Relaxed crystal structures

CePtSi2 (Cmcm), relaxed in r2SCAN:
{"group": "Cmcm", "cell": {"a": 4.306, "b": 16.711, "c": 4.239}, "sites": [["Ce", "4c", 0, 0.1054, 0.25], ["Pt", "4c", 0, 0.3203, 0.25], ["Si", "4c", 0, 0.4646, 0.25], ["Si", "4c", 0, 0.7511, 0.25]]}

YPtSi2 (Cmcm), relaxed in r2SCAN:
{"group": "Cmcm", "cell": {"a": 4.126, "b": 16.88, "c": 4.151}, "sites": [["Y", "4c", 0, 0.1024, 0.25], ["Pt", "4c", 0, 0.3246, 0.25], ["Si", "4c", 0, 0.4651, 0.25], ["Si", "4c", 0, 0.7496, 0.25]]}

ScRhSi2 (Pnma), relaxed in r2SCAN:
{"group": "Pnma", "cell": {"a": 6.308, "b": 4.025, "c": 9.52}, "sites": [["Sc", "4c", 0.2609, 0.25, 0.3179], ["Rh", "4c", 0.9163, 0.25, 0.9009], ["Si", "4c", 0.2676, 0.25, 0.0284], ["Si", "4c", 0.5444, 0.25, 0.8421]]}

ScZrSi2 (Amm2), relaxed in r2SCAN:
{"group": "Amm2", "cell": {"a": 3.724, "b": 3.858, "c": 9.919}, "sites": [["Sc", "2a", 0, 0, 0.14], ["Zr", "2b", 0.5, 0, 0.8574], ["Si", "2a", 0, 0, 0.4163], ["Si", "2b", 0.5, 0, 0.5775]]}

GdPtSi2 (Cmcm), relaxed in r2SCAN:
{"group": "Cmcm", "cell": {"a": 4.178, "b": 16.791, "c": 4.177}, "sites": [["Gd", "4c", 0, 0.1035, 0.25], ["Pt", "4c", 0, 0.3232, 0.25], ["Si", "4c", 0, 0.465, 0.25], ["Si", "4c", 0, 0.75, 0.25]]}

LaPtSi2 (Immm), relaxed in r2SCAN:
{"group": "Immm", "cell": {"a": 4.432, "b": 8.673, "c": 16.332}, "sites": [["La", "4i", 0, 0, 0.297], ["La", "4h", 0, 0.2446, 0.5], ["Pt", "8l", 0, 0.2426, 0.1498], ["Si", "4i", 0, 0, 0.0729], ["Si", "4j", 0.5, 0, 0.4274], ["Si", "8l", 0, 0.352, 0.3022]]}
